Relaxed structures from a DFT study of these cases:
- a 2-atom Mo cluster on bare TiN(100)
- a single Mo adatom on bare TiN(100)
- a 3-atom Mo cluster on bare TiN(100)
- a 4-atom Mo cluster on bare TiN(100)
- a 5-atom Mo cluster on bare TiN(100)
- a 6-atom Mo cluster on bare TiN(100)

They can include metastable forms and reference structures, such as a clean host or a free molecule. Learned potentials proposed many of the starting structures, and made any amorphous part.

A slab (Mo4N52Ti52), relaxed in PBEsol with the first 52 atoms held:
108
Lattice="10.77 0 0 0 10.77 0 0 0 24.9" pbc="T T F"
N 0 0 2
Ti 2.071 0.414 2
N 4.142 0.828 2
Ti 6.214 1.243 2
N 8.285 1.657 2
Ti 10.356 2.071 2
N 1.657 2.485 2
Ti 3.728 2.9 2
N 5.799 3.314 2
Ti 7.87 3.728 2
N 9.942 4.142 2
Ti 1.243 4.556 2
N 3.314 4.971 2
Ti 5.385 5.385 2
N 7.456 5.799 2
Ti 9.527 6.214 2
N 0.828 6.628 2
Ti 2.9 7.042 2
N 4.971 7.456 2
Ti 7.042 7.87 2
N 9.113 8.285 2
Ti 0.414 8.699 2
N 2.485 9.113 2
Ti 4.556 9.527 2
N 6.628 9.942 2
Ti 8.699 10.356 2
Ti 0 0 4.112
N 2.071 0.414 4.112
Ti 4.142 0.828 4.112
N 6.214 1.243 4.112
Ti 8.285 1.657 4.112
N 10.356 2.071 4.112
Ti 1.657 2.485 4.112
N 3.728 2.9 4.112
Ti 5.799 3.314 4.112
N 7.87 3.728 4.112
Ti 9.942 4.142 4.112
N 1.243 4.556 4.112
Ti 3.314 4.971 4.112
N 5.385 5.385 4.112
Ti 7.456 5.799 4.112
N 9.527 6.214 4.112
Ti 0.828 6.628 4.112
N 2.9 7.042 4.112
Ti 4.971 7.456 4.112
N 7.042 7.87 4.112
Ti 9.113 8.285 4.112
N 0.414 8.699 4.112
Ti 2.485 9.113 4.112
N 4.556 9.527 4.112
Ti 6.628 9.942 4.112
N 8.699 10.356 4.112
N 0.004 0.006 6.245
Ti 2.07 0.407 6.196
N 4.139 0.83 6.213
Ti 6.214 1.237 6.191
N 8.282 1.662 6.221
Ti 10.357 2.07 6.196
N 1.661 2.487 6.212
Ti 3.728 2.899 6.185
N 5.796 3.313 6.212
Ti 7.871 3.73 6.196
N 9.944 4.137 6.221
Ti 1.241 4.561 6.194
N 3.317 4.969 6.215
Ti 5.387 5.393 6.196
N 7.452 5.794 6.245
Ti 9.528 6.208 6.231
N 0.836 6.625 6.245
Ti 2.902 7.047 6.199
N 4.966 7.456 6.233
Ti 7.029 7.868 6.249
N 9.113 8.284 6.173
Ti 0.427 8.7 6.247
N 2.489 9.114 6.233
Ti 4.555 9.523 6.199
N 6.621 9.944 6.245
Ti 8.697 10.363 6.232
Ti 4.122 0.843 8.196
Ti 8.262 1.716 8.213
Ti 1.677 2.504 8.194
Ti 5.781 3.292 8.194
Ti 9.963 4.081 8.212
Ti 3.338 4.953 8.197
Ti 4.918 7.444 8.234
Ti 9.114 8.284 8.189
Ti 2.533 9.134 8.233
Ti 0.061 0.101 8.284
N 3.729 2.899 8.342
Ti 7.389 5.698 8.284
N 9.532 6.195 8.278
Ti 0.931 6.561 8.284
N 7.033 7.868 8.322
N 0.423 8.7 8.323
Ti 6.53 10.009 8.285
N 8.694 10.376 8.275
N 2.082 0.432 8.365
N 6.197 1.257 8.359
N 10.366 2.083 8.365
N 7.86 3.718 8.365
N 1.26 4.543 8.358
N 5.374 5.367 8.364
N 2.911 7.031 8.374
N 4.544 9.538 8.374
Mo 9.459 6.553 10.222
Mo 8.764 10.023 10.217
Mo 7.526 7.966 10.267
Mo 10.698 8.602 10.269

A slab (Mo5N52Ti52, net moment 3.1 μB), relaxed in r2SCAN+rVV10 with the first 52 atoms held:
109
Lattice="10.77 0 0 0 10.77 0 0 0 24.9" pbc="T T F"
N 0 0 2
Ti 2.071 0.414 2
N 4.142 0.828 2
Ti 6.214 1.243 2
N 8.285 1.657 2
Ti 10.356 2.071 2
N 1.657 2.485 2
Ti 3.728 2.9 2
N 5.799 3.314 2
Ti 7.87 3.728 2
N 9.942 4.142 2
Ti 1.243 4.556 2
N 3.314 4.971 2
Ti 5.385 5.385 2
N 7.456 5.799 2
Ti 9.527 6.214 2
N 0.828 6.628 2
Ti 2.9 7.042 2
N 4.971 7.456 2
Ti 7.042 7.87 2
N 9.113 8.285 2
Ti 0.414 8.699 2
N 2.485 9.113 2
Ti 4.556 9.527 2
N 6.628 9.942 2
Ti 8.699 10.356 2
Ti 0 0 4.112
N 2.071 0.414 4.112
Ti 4.142 0.828 4.112
N 6.214 1.243 4.112
Ti 8.285 1.657 4.112
N 10.356 2.071 4.112
Ti 1.657 2.485 4.112
N 3.728 2.9 4.112
Ti 5.799 3.314 4.112
N 7.87 3.728 4.112
Ti 9.942 4.142 4.112
N 1.243 4.556 4.112
Ti 3.314 4.971 4.112
N 5.385 5.385 4.112
Ti 7.456 5.799 4.112
N 9.527 6.214 4.112
Ti 0.828 6.628 4.112
N 2.9 7.042 4.112
Ti 4.971 7.456 4.112
N 7.042 7.87 4.112
Ti 9.113 8.285 4.112
N 0.414 8.699 4.112
Ti 2.485 9.113 4.112
N 4.556 9.527 4.112
Ti 6.628 9.942 4.112
N 8.699 10.356 4.112
Ti 2.084 0.411 6.231
Ti 6.215 1.232 6.208
Ti 3.717 2.891 6.205
N 5.8 3.32 6.232
Ti 7.883 3.727 6.215
Ti 1.232 4.554 6.222
N 3.314 4.972 6.233
Ti 5.386 5.397 6.204
N 7.454 5.8 6.234
Ti 9.524 6.212 6.222
Ti 2.895 7.042 6.197
Ti 7.041 7.884 6.222
N 2.49 9.101 6.246
N 10.766 10.768 6.202
N 4.151 0.832 6.252
N 8.285 1.661 6.264
Ti 10.368 2.071 6.274
N 1.658 2.492 6.25
N 9.941 4.14 6.255
N 0.822 6.623 6.252
N 4.968 7.459 6.251
N 9.108 8.283 6.261
Ti 0.411 8.694 6.253
Ti 4.546 9.54 6.306
N 6.618 9.944 6.264
Ti 8.682 10.357 6.255
N 2.076 0.429 8.224
Ti 5.787 3.352 8.224
Ti 3.32 4.989 8.227
Ti 7.444 5.783 8.234
Ti 8.206 1.737 8.315
Ti 1.714 2.586 8.307
Ti 9.924 4.188 8.274
Ti 0.831 6.558 8.272
N 2.895 6.997 8.342
Ti 4.992 7.405 8.266
Ti 9.057 8.185 8.313
Ti 6.61 9.936 8.318
N 8.679 10.351 8.316
Ti 0.009 10.768 8.27
Ti 4.211 0.902 8.373
N 6.221 1.297 8.354
N 10.354 2.075 8.395
N 3.748 2.934 8.363
N 7.856 3.745 8.38
N 1.251 4.562 8.407
N 5.383 5.388 8.384
N 9.512 6.198 8.402
N 7.029 7.853 8.385
N 0.405 8.671 8.375
Ti 2.503 8.983 8.358
N 4.543 9.534 8.359
Mo 2.046 0.284 10.198
Mo 0.339 9.249 10.35
Mo 4.093 9.808 10.295
Mo 8.991 10.403 10.304
Mo 10.445 1.459 10.362

A slab (Mo5N52Ti52), relaxed in r2SCAN+rVV10 with the first 52 atoms held:
109
Lattice="10.77 0 0 0 10.77 0 0 0 24.9" pbc="T T F"
N 0 0 2
Ti 2.071 0.414 2
N 4.142 0.828 2
Ti 6.214 1.243 2
N 8.285 1.657 2
Ti 10.356 2.071 2
N 1.657 2.485 2
Ti 3.728 2.9 2
N 5.799 3.314 2
Ti 7.87 3.728 2
N 9.942 4.142 2
Ti 1.243 4.556 2
N 3.314 4.971 2
Ti 5.385 5.385 2
N 7.456 5.799 2
Ti 9.527 6.214 2
N 0.828 6.628 2
Ti 2.9 7.042 2
N 4.971 7.456 2
Ti 7.042 7.87 2
N 9.113 8.285 2
Ti 0.414 8.699 2
N 2.485 9.113 2
Ti 4.556 9.527 2
N 6.628 9.942 2
Ti 8.699 10.356 2
Ti 0 0 4.112
N 2.071 0.414 4.112
Ti 4.142 0.828 4.112
N 6.214 1.243 4.112
Ti 8.285 1.657 4.112
N 10.356 2.071 4.112
Ti 1.657 2.485 4.112
N 3.728 2.9 4.112
Ti 5.799 3.314 4.112
N 7.87 3.728 4.112
Ti 9.942 4.142 4.112
N 1.243 4.556 4.112
Ti 3.314 4.971 4.112
N 5.385 5.385 4.112
Ti 7.456 5.799 4.112
N 9.527 6.214 4.112
Ti 0.828 6.628 4.112
N 2.9 7.042 4.112
Ti 4.971 7.456 4.112
N 7.042 7.87 4.112
Ti 9.113 8.285 4.112
N 0.414 8.699 4.112
Ti 2.485 9.113 4.112
N 4.556 9.527 4.112
Ti 6.628 9.942 4.112
N 8.699 10.356 4.112
Ti 2.07 0.42 6.22
N 8.284 1.658 6.226
Ti 3.73 2.893 6.217
Ti 1.236 4.546 6.214
N 3.312 4.971 6.234
Ti 5.395 5.377 6.215
Ti 9.521 6.211 6.217
N 0.829 6.629 6.234
Ti 2.899 7.042 6.206
N 4.97 7.454 6.234
Ti 7.049 7.872 6.218
Ti 0.404 8.706 6.216
N 2.487 9.112 6.234
Ti 4.563 9.538 6.215
N 4.142 0.828 6.259
Ti 6.214 1.244 6.285
Ti 10.355 2.071 6.285
N 1.657 2.486 6.26
N 5.794 3.316 6.253
Ti 7.87 3.728 6.285
N 9.944 4.147 6.252
N 7.456 5.801 6.259
N 9.114 8.284 6.26
N 6.625 9.936 6.253
Ti 8.698 10.357 6.285
N 0.005 10.768 6.253
Ti 3.291 4.991 8.23
Ti 0.849 6.651 8.23
Ti 4.951 7.433 8.23
Ti 2.508 9.092 8.23
Ti 4.094 0.81 8.298
N 6.201 1.241 8.326
Ti 8.284 1.658 8.322
N 10.368 2.074 8.326
Ti 1.705 2.504 8.3
Ti 5.702 3.378 8.325
N 7.868 3.741 8.326
Ti 10.006 4.239 8.324
Ti 7.437 5.847 8.297
Ti 9.132 8.237 8.301
Ti 6.563 9.843 8.323
N 8.701 10.344 8.325
Ti 0.098 10.705 8.323
N 2.088 0.397 8.388
N 3.711 2.917 8.387
N 1.257 4.582 8.371
N 5.36 5.399 8.372
N 9.545 6.23 8.386
N 2.9 7.042 8.373
N 7.024 7.854 8.387
N 0.44 8.684 8.372
N 4.542 9.502 8.371
Mo 6.496 1.296 10.323
Mo 10.075 2.014 10.322
Mo 7.925 3.446 10.323
Mo 8.645 10.637 10.321
Mo 8.284 1.657 11.968

A slab (Mo5N52Ti52, net moment 1.4 μB), relaxed in RPBE with the first 52 atoms held:
109
Lattice="10.77 0 0 0 10.77 0 0 0 24.9" pbc="T T F"
N 0 0 2
Ti 2.071 0.414 2
N 4.142 0.828 2
Ti 6.214 1.243 2
N 8.285 1.657 2
Ti 10.356 2.071 2
N 1.657 2.485 2
Ti 3.728 2.9 2
N 5.799 3.314 2
Ti 7.87 3.728 2
N 9.942 4.142 2
Ti 1.243 4.556 2
N 3.314 4.971 2
Ti 5.385 5.385 2
N 7.456 5.799 2
Ti 9.527 6.214 2
N 0.828 6.628 2
Ti 2.9 7.042 2
N 4.971 7.456 2
Ti 7.042 7.87 2
N 9.113 8.285 2
Ti 0.414 8.699 2
N 2.485 9.113 2
Ti 4.556 9.527 2
N 6.628 9.942 2
Ti 8.699 10.356 2
Ti 0 0 4.112
N 2.071 0.414 4.112
Ti 4.142 0.828 4.112
N 6.214 1.243 4.112
Ti 8.285 1.657 4.112
N 10.356 2.071 4.112
Ti 1.657 2.485 4.112
N 3.728 2.9 4.112
Ti 5.799 3.314 4.112
N 7.87 3.728 4.112
Ti 9.942 4.142 4.112
N 1.243 4.556 4.112
Ti 3.314 4.971 4.112
N 5.385 5.385 4.112
Ti 7.456 5.799 4.112
N 9.527 6.214 4.112
Ti 0.828 6.628 4.112
N 2.9 7.042 4.112
Ti 4.971 7.456 4.112
N 7.042 7.87 4.112
Ti 9.113 8.285 4.112
N 0.414 8.699 4.112
Ti 2.485 9.113 4.112
N 4.556 9.527 4.112
Ti 6.628 9.942 4.112
N 8.699 10.356 4.112
Ti 3.718 2.892 6.246
Ti 5.387 5.396 6.244
Ti 2.895 7.044 6.24
Ti 2.083 0.411 6.279
N 4.15 0.831 6.292
Ti 6.217 1.238 6.251
N 8.287 1.66 6.305
Ti 10.367 2.072 6.319
N 1.658 2.49 6.291
N 5.8 3.32 6.267
Ti 7.882 3.727 6.257
N 9.941 4.14 6.29
Ti 1.234 4.553 6.266
N 3.314 4.972 6.267
N 7.454 5.799 6.268
Ti 9.523 6.211 6.266
N 0.823 6.622 6.288
N 4.967 7.46 6.289
Ti 7.042 7.88 6.266
N 9.109 8.284 6.302
Ti 0.41 8.694 6.302
N 2.487 9.103 6.289
N 6.618 9.943 6.299
Ti 8.685 10.355 6.305
N 10.766 10.768 6.253
Ti 4.546 9.536 6.359
Ti 0.004 0.001 8.347
N 2.08 0.422 8.308
Ti 5.792 3.352 8.287
Ti 9.925 4.19 8.331
Ti 3.319 4.987 8.288
Ti 7.445 5.786 8.298
Ti 0.831 6.556 8.331
Ti 4.99 7.402 8.332
Ti 4.218 0.907 8.434
N 6.223 1.295 8.447
Ti 8.209 1.735 8.379
Ti 1.712 2.584 8.373
N 3.75 2.932 8.447
N 2.896 6.994 8.434
Ti 9.058 8.187 8.384
Ti 2.497 8.986 8.425
Ti 6.614 9.935 8.363
N 8.674 10.353 8.418
N 10.354 2.077 8.521
N 7.859 3.748 8.472
N 1.25 4.561 8.498
N 5.384 5.387 8.468
N 9.513 6.197 8.493
N 7.027 7.853 8.48
N 0.402 8.671 8.489
N 4.544 9.534 8.452
Mo 2.077 0.28 10.3
Mo 4.126 9.784 10.404
Mo 8.986 10.4 10.434
Mo 10.464 1.44 10.499
Mo 0.346 9.26 10.479

A slab (Mo5N52Ti52), relaxed in PBEsol with the first 52 atoms held:
109
Lattice="10.77 0 0 0 10.77 0 0 0 24.9" pbc="T T F"
N 0 0 2
Ti 2.071 0.414 2
N 4.142 0.828 2
Ti 6.214 1.243 2
N 8.285 1.657 2
Ti 10.356 2.071 2
N 1.657 2.485 2
Ti 3.728 2.9 2
N 5.799 3.314 2
Ti 7.87 3.728 2
N 9.942 4.142 2
Ti 1.243 4.556 2
N 3.314 4.971 2
Ti 5.385 5.385 2
N 7.456 5.799 2
Ti 9.527 6.214 2
N 0.828 6.628 2
Ti 2.9 7.042 2
N 4.971 7.456 2
Ti 7.042 7.87 2
N 9.113 8.285 2
Ti 0.414 8.699 2
N 2.485 9.113 2
Ti 4.556 9.527 2
N 6.628 9.942 2
Ti 8.699 10.356 2
Ti 0 0 4.112
N 2.071 0.414 4.112
Ti 4.142 0.828 4.112
N 6.214 1.243 4.112
Ti 8.285 1.657 4.112
N 10.356 2.071 4.112
Ti 1.657 2.485 4.112
N 3.728 2.9 4.112
Ti 5.799 3.314 4.112
N 7.87 3.728 4.112
Ti 9.942 4.142 4.112
N 1.243 4.556 4.112
Ti 3.314 4.971 4.112
N 5.385 5.385 4.112
Ti 7.456 5.799 4.112
N 9.527 6.214 4.112
Ti 0.828 6.628 4.112
N 2.9 7.042 4.112
Ti 4.971 7.456 4.112
N 7.042 7.87 4.112
Ti 9.113 8.285 4.112
N 0.414 8.699 4.112
Ti 2.485 9.113 4.112
N 4.556 9.527 4.112
Ti 6.628 9.942 4.112
N 8.699 10.356 4.112
Ti 2.084 0.413 6.206
N 4.152 0.834 6.232
Ti 6.219 1.236 6.193
N 8.287 1.662 6.244
N 1.659 2.493 6.23
Ti 3.718 2.892 6.186
N 5.801 3.32 6.212
Ti 7.882 3.726 6.195
N 9.94 4.143 6.232
Ti 1.234 4.553 6.2
N 3.315 4.973 6.211
Ti 5.387 5.397 6.184
N 7.454 5.799 6.213
Ti 9.523 6.211 6.2
N 0.823 6.619 6.229
Ti 2.895 7.042 6.181
N 4.968 7.458 6.232
Ti 7.042 7.882 6.203
N 9.107 8.281 6.241
Ti 0.41 8.689 6.235
N 2.488 9.101 6.225
N 6.618 9.943 6.24
Ti 8.684 10.355 6.237
N 10.765 10.768 6.18
Ti 10.366 2.076 6.254
Ti 4.545 9.537 6.284
Ti 0.012 -0.001 8.213
N 2.079 0.426 8.193
Ti 5.793 3.348 8.189
Ti 9.923 4.192 8.228
Ti 3.319 4.989 8.189
Ti 7.446 5.786 8.198
Ti 0.833 6.555 8.226
Ti 4.988 7.405 8.229
Ti 4.221 0.909 8.314
N 6.224 1.296 8.342
Ti 8.207 1.734 8.27
Ti 1.714 2.59 8.26
N 3.75 2.933 8.332
N 5.384 5.388 8.346
N 2.895 6.991 8.327
Ti 9.057 8.185 8.273
Ti 2.493 8.978 8.3
N 4.538 9.538 8.336
Ti 6.613 9.936 8.254
N 8.675 10.352 8.301
N 10.358 2.069 8.399
N 7.86 3.749 8.356
N 1.249 4.561 8.374
N 9.514 6.197 8.371
N 7.027 7.853 8.363
N 0.4 8.675 8.365
Mo 2.063 0.272 10.14
Mo 4.095 9.777 10.24
Mo 10.485 1.423 10.324
Mo 0.352 9.273 10.304
Mo 9.014 10.401 10.268

A slab (Mo5N52Ti52), relaxed in RPBE with the first 52 atoms held:
109
Lattice="10.77 0 0 0 10.77 0 0 0 24.9" pbc="T T F"
N 0 0 2
Ti 2.071 0.414 2
N 4.142 0.828 2
Ti 6.214 1.243 2
N 8.285 1.657 2
Ti 10.356 2.071 2
N 1.657 2.485 2
Ti 3.728 2.9 2
N 5.799 3.314 2
Ti 7.87 3.728 2
N 9.942 4.142 2
Ti 1.243 4.556 2
N 3.314 4.971 2
Ti 5.385 5.385 2
N 7.456 5.799 2
Ti 9.527 6.214 2
N 0.828 6.628 2
Ti 2.9 7.042 2
N 4.971 7.456 2
Ti 7.042 7.87 2
N 9.113 8.285 2
Ti 0.414 8.699 2
N 2.485 9.113 2
Ti 4.556 9.527 2
N 6.628 9.942 2
Ti 8.699 10.356 2
Ti 0 0 4.112
N 2.071 0.414 4.112
Ti 4.142 0.828 4.112
N 6.214 1.243 4.112
Ti 8.285 1.657 4.112
N 10.356 2.071 4.112
Ti 1.657 2.485 4.112
N 3.728 2.9 4.112
Ti 5.799 3.314 4.112
N 7.87 3.728 4.112
Ti 9.942 4.142 4.112
N 1.243 4.556 4.112
Ti 3.314 4.971 4.112
N 5.385 5.385 4.112
Ti 7.456 5.799 4.112
N 9.527 6.214 4.112
Ti 0.828 6.628 4.112
N 2.9 7.042 4.112
Ti 4.971 7.456 4.112
N 7.042 7.87 4.112
Ti 9.113 8.285 4.112
N 0.414 8.699 4.112
Ti 2.485 9.113 4.112
N 4.556 9.527 4.112
Ti 6.628 9.942 4.112
N 8.699 10.356 4.112
Ti 2.9 7.042 6.25
Ti 2.067 0.416 6.26
N 4.141 0.828 6.295
Ti 6.218 1.243 6.349
N 8.285 1.657 6.273
Ti 10.352 2.071 6.349
N 1.658 2.486 6.295
Ti 3.732 2.897 6.26
N 5.797 3.315 6.299
Ti 7.871 3.724 6.349
N 9.943 4.145 6.298
Ti 1.237 4.55 6.258
N 3.312 4.971 6.269
Ti 5.391 5.379 6.258
N 7.455 5.801 6.295
Ti 9.525 6.209 6.26
N 0.829 6.63 6.269
N 4.97 7.454 6.269
Ti 7.044 7.875 6.26
N 9.114 8.283 6.295
Ti 0.408 8.705 6.258
N 2.487 9.112 6.269
Ti 4.563 9.534 6.258
N 6.627 9.939 6.298
Ti 8.698 10.36 6.349
N 0.003 10.769 6.299
Ti 4.091 0.81 8.343
Ti 1.708 2.504 8.343
Ti 3.294 4.99 8.294
Ti 7.438 5.85 8.343
Ti 0.848 6.648 8.294
Ti 4.951 7.436 8.294
Ti 9.132 8.234 8.343
Ti 2.505 9.094 8.294
N 6.196 1.24 8.428
Ti 8.284 1.657 8.406
N 10.373 2.074 8.428
Ti 5.705 3.378 8.398
N 7.868 3.745 8.428
Ti 10.006 4.237 8.398
Ti 6.564 9.847 8.398
N 8.702 10.338 8.429
Ti 0.095 10.706 8.398
N 2.087 0.399 8.48
N 3.712 2.915 8.48
N 1.261 4.58 8.466
N 5.362 5.403 8.467
N 9.543 6.229 8.48
N 2.9 7.042 8.459
N 7.027 7.855 8.48
N 0.438 8.681 8.467
N 4.538 9.504 8.466
Mo 6.499 1.297 10.449
Mo 10.071 2.017 10.449
Mo 8.644 10.641 10.449
Mo 7.925 3.443 10.45
Mo 8.284 1.658 12.139

A slab (Mo5N52Ti52), relaxed in PBEsol with the first 52 atoms held:
109
Lattice="10.77 0 0 0 10.77 0 0 0 24.9" pbc="T T F"
N 0 0 2
Ti 2.071 0.414 2
N 4.142 0.828 2
Ti 6.214 1.243 2
N 8.285 1.657 2
Ti 10.356 2.071 2
N 1.657 2.485 2
Ti 3.728 2.9 2
N 5.799 3.314 2
Ti 7.87 3.728 2
N 9.942 4.142 2
Ti 1.243 4.556 2
N 3.314 4.971 2
Ti 5.385 5.385 2
N 7.456 5.799 2
Ti 9.527 6.214 2
N 0.828 6.628 2
Ti 2.9 7.042 2
N 4.971 7.456 2
Ti 7.042 7.87 2
N 9.113 8.285 2
Ti 0.414 8.699 2
N 2.485 9.113 2
Ti 4.556 9.527 2
N 6.628 9.942 2
Ti 8.699 10.356 2
Ti 0 0 4.112
N 2.071 0.414 4.112
Ti 4.142 0.828 4.112
N 6.214 1.243 4.112
Ti 8.285 1.657 4.112
N 10.356 2.071 4.112
Ti 1.657 2.485 4.112
N 3.728 2.9 4.112
Ti 5.799 3.314 4.112
N 7.87 3.728 4.112
Ti 9.942 4.142 4.112
N 1.243 4.556 4.112
Ti 3.314 4.971 4.112
N 5.385 5.385 4.112
Ti 7.456 5.799 4.112
N 9.527 6.214 4.112
Ti 0.828 6.628 4.112
N 2.9 7.042 4.112
Ti 4.971 7.456 4.112
N 7.042 7.87 4.112
Ti 9.113 8.285 4.112
N 0.414 8.699 4.112
Ti 2.485 9.113 4.112
N 4.556 9.527 4.112
Ti 6.628 9.942 4.112
N 8.699 10.356 4.112
Ti 2.068 0.417 6.198
N 4.139 0.827 6.234
N 8.285 1.657 6.205
N 1.66 2.486 6.234
Ti 3.731 2.896 6.197
N 5.794 3.318 6.235
N 9.945 4.148 6.235
Ti 1.238 4.549 6.196
N 3.312 4.972 6.213
Ti 5.392 5.38 6.196
N 7.455 5.802 6.234
Ti 9.524 6.21 6.197
N 0.83 6.629 6.212
Ti 2.9 7.042 6.188
N 4.969 7.455 6.213
Ti 7.045 7.874 6.197
N 9.114 8.282 6.234
Ti 0.407 8.704 6.196
N 2.487 9.112 6.213
Ti 4.562 9.535 6.196
N 6.624 9.936 6.235
N 0.005 10.766 6.235
Ti 6.215 1.243 6.264
Ti 10.354 2.071 6.264
Ti 7.871 3.726 6.264
Ti 8.698 10.358 6.264
Ti 4.089 0.81 8.236
Ti 1.71 2.504 8.237
Ti 3.294 4.989 8.194
Ti 7.438 5.852 8.237
Ti 0.847 6.648 8.194
Ti 4.952 7.436 8.194
Ti 9.132 8.232 8.237
Ti 2.505 9.095 8.194
N 6.201 1.241 8.305
Ti 8.285 1.657 8.273
N 10.369 2.073 8.305
Ti 5.701 3.38 8.28
N 7.869 3.741 8.306
Ti 10.007 4.241 8.28
N 1.26 4.58 8.349
N 5.362 5.402 8.349
N 2.9 7.042 8.341
N 0.438 8.682 8.349
N 4.54 9.504 8.349
Ti 6.562 9.843 8.28
N 8.7 10.343 8.306
Ti 0.098 10.704 8.28
N 2.087 0.398 8.361
N 3.712 2.916 8.361
N 9.543 6.229 8.361
N 7.026 7.855 8.361
Mo 6.509 1.3 10.282
Mo 10.06 2.014 10.282
Mo 7.928 3.433 10.282
Mo 8.641 10.65 10.282
Mo 8.285 1.656 11.925

A slab (Mo6N52Ti52, net moment 3.8 μB), relaxed in r2SCAN+rVV10 with the first 52 atoms held:
110
Lattice="10.77 0 0 0 10.77 0 0 0 24.9" pbc="T T F"
N 0 0 2
Ti 2.071 0.414 2
N 4.142 0.828 2
Ti 6.214 1.243 2
N 8.285 1.657 2
Ti 10.356 2.071 2
N 1.657 2.485 2
Ti 3.728 2.9 2
N 5.799 3.314 2
Ti 7.87 3.728 2
N 9.942 4.142 2
Ti 1.243 4.556 2
N 3.314 4.971 2
Ti 5.385 5.385 2
N 7.456 5.799 2
Ti 9.527 6.214 2
N 0.828 6.628 2
Ti 2.9 7.042 2
N 4.971 7.456 2
Ti 7.042 7.87 2
N 9.113 8.285 2
Ti 0.414 8.699 2
N 2.485 9.113 2
Ti 4.556 9.527 2
N 6.628 9.942 2
Ti 8.699 10.356 2
Ti 0 0 4.112
N 2.071 0.414 4.112
Ti 4.142 0.828 4.112
N 6.214 1.243 4.112
Ti 8.285 1.657 4.112
N 10.356 2.071 4.112
Ti 1.657 2.485 4.112
N 3.728 2.9 4.112
Ti 5.799 3.314 4.112
N 7.87 3.728 4.112
Ti 9.942 4.142 4.112
N 1.243 4.556 4.112
Ti 3.314 4.971 4.112
N 5.385 5.385 4.112
Ti 7.456 5.799 4.112
N 9.527 6.214 4.112
Ti 0.828 6.628 4.112
N 2.9 7.042 4.112
Ti 4.971 7.456 4.112
N 7.042 7.87 4.112
Ti 9.113 8.285 4.112
N 0.414 8.699 4.112
Ti 2.485 9.113 4.112
N 4.556 9.527 4.112
Ti 6.628 9.942 4.112
N 8.699 10.356 4.112
N 8.28 1.663 6.201
Ti 10.362 2.083 6.22
N 1.664 2.496 6.243
Ti 3.736 2.892 6.211
Ti 1.233 4.568 6.217
N 3.314 4.978 6.235
Ti 5.394 5.375 6.212
Ti 9.527 6.213 6.231
Ti 2.89 7.052 6.212
N 4.971 7.449 6.235
Ti 7.052 7.859 6.217
Ti 4.549 9.535 6.211
N 6.62 9.931 6.242
Ti 8.692 10.344 6.219
N 0.005 10.764 6.201
Ti 2.082 0.416 6.257
N 4.142 0.828 6.251
Ti 6.203 1.241 6.256
N 5.802 3.314 6.271
Ti 7.876 3.731 6.283
N 9.943 4.15 6.265
N 7.457 5.793 6.259
N 0.827 6.634 6.259
N 9.112 8.277 6.265
Ti 0.409 8.696 6.283
N 2.482 9.113 6.27
Ti 3.312 5.001 8.232
Ti 4.973 7.426 8.232
Ti 0.001 0.007 8.272
N 2.088 0.43 8.301
Ti 4.143 0.828 8.312
N 6.197 1.227 8.3
Ti 8.284 1.65 8.272
N 10.379 2.083 8.262
Ti 1.713 2.592 8.291
Ti 5.729 3.375 8.338
Ti 9.982 4.215 8.326
Ti 7.444 5.827 8.28
Ti 0.84 6.6 8.28
Ti 9.073 8.212 8.326
Ti 2.556 9.052 8.337
Ti 6.571 9.834 8.291
N 8.676 10.344 8.261
N 3.725 2.933 8.368
N 7.869 3.716 8.429
N 1.257 4.583 8.398
N 5.372 5.389 8.383
N 9.528 6.214 8.424
N 2.912 7.038 8.383
N 7.027 7.844 8.397
N 0.417 8.711 8.431
N 4.56 9.493 8.368
Mo 10.327 1.715 10.241
Mo 8.725 10.709 10.24
Mo 1.822 0.422 10.281
Mo 6.464 1.237 10.28
Mo 7.948 3.024 10.395
Mo 0.335 9.409 10.398
